Relaxed point defects in HfScMgN3 (C2/m)

Each is one defect in a periodic cell, named by the atoms that it adds and removes. Nearby atoms may have rearranged, and its site needn't be the most stable one. Unless it was free, the lattice is the bulk crystal's, which may come from another functional.

One N vacancy (Hf16Mg16N47Sc16), relaxed in r2SCAN:
95
Lattice="3.7058 0 -10.326 1.8995 -9.5127 -20.6354 1.8995 9.5127 -20.6354" pbc="T T T"
N 6.518 0 -45.176
Sc 4.727 0 -43.845
N 5.606 -1.576 -42.494
N 5.606 1.576 -42.494
Hf 6.553 -3.147 -41.273
Hf 6.553 3.147 -41.273
Sc 5.631 -4.758 -38.688
Mg 5.652 -1.607 -38.671
Mg 5.652 1.607 -38.671
Sc 5.631 4.758 -38.688
N 3.757 -1.58 -37.357
N 3.757 1.58 -37.357
Hf 4.704 -3.16 -36.115
Sc 4.703 0 -36.127
Hf 4.704 3.16 -36.115
N 5.567 -4.754 -34.86
N 5.647 -1.586 -34.884
N 5.647 1.586 -34.884
N 5.567 4.754 -34.86
Mg 3.789 -1.569 -33.546
Mg 3.789 1.569 -33.546
N 4.667 -6.35 -32.191
N 4.663 -3.17 -32.192
N 4.735 0 -32.213
N 4.663 3.17 -32.192
N 4.667 6.35 -32.191
Hf 5.567 -7.846 -31.025
Sc 5.597 -4.738 -30.955
Sc 2.92 0 -31.007
Sc 5.597 4.738 -30.955
Hf 5.567 7.846 -31.025
N 3.714 -4.753 -29.701
N 3.789 -1.578 -29.726
N 3.789 1.578 -29.726
N 3.714 4.753 -29.701
Mg 4.683 -6.336 -28.383
Mg 4.681 -3.193 -28.374
Sc 4.674 0 -28.38
Mg 4.681 3.193 -28.374
Mg 4.683 6.336 -28.383
N 2.885 0 -27.055
N 2.808 -6.343 -27.029
N 2.81 -3.17 -27.032
N 2.81 3.17 -27.032
N 2.808 6.343 -27.029
Hf 3.75 -7.91 -25.783
Sc 3.753 -4.756 -25.803
Hf 3.755 -1.599 -25.795
Hf 3.755 1.599 -25.795
Sc 3.753 4.756 -25.803
Hf 3.75 7.91 -25.783
N 4.696 -6.345 -24.562
N 4.696 -3.17 -24.564
N 4.696 3.17 -24.564
N 4.696 6.345 -24.562
N 4.621 0 -24.54
Mg 2.834 -6.309 -23.231
Mg 2.826 -3.19 -23.218
Sc 2.832 0 -23.223
Mg 2.826 3.19 -23.218
Mg 2.834 6.309 -23.231
N 3.79 -4.756 -21.896
N 3.712 -1.589 -21.874
N 3.712 1.589 -21.874
N 3.79 4.756 -21.896
Hf 4.636 -3.175 -20.637
Hf 1.916 -1.597 -20.634
Hf 1.916 1.597 -20.634
Hf 4.636 3.175 -20.637
N 2.837 -6.361 -19.406
N 2.844 -3.17 -19.401
N 2.77 0 -19.381
N 2.844 3.17 -19.401
N 2.837 6.361 -19.406
Mg 3.719 -1.569 -18.054
Mg 3.719 1.569 -18.054
N 1.939 -4.758 -16.734
N 1.86 -1.586 -16.711
N 1.86 1.586 -16.711
N 1.939 4.758 -16.734
Hf 2.802 -3.16 -15.48
Sc 2.798 0 -15.477
Hf 2.802 3.16 -15.48
N 3.748 -1.587 -14.245
N 3.748 1.587 -14.245
Sc 1.871 -4.769 -12.905
Mg 1.862 -1.568 -12.912
Mg 1.862 1.568 -12.912
Sc 1.871 4.769 -12.905
N 2.851 0 -11.563
Sc 0.965 0 -10.312
N 1.912 -1.583 -9.091
N 1.912 1.583 -9.091
Sc 2.714 0 -7.705
N 0.992 0 -6.423
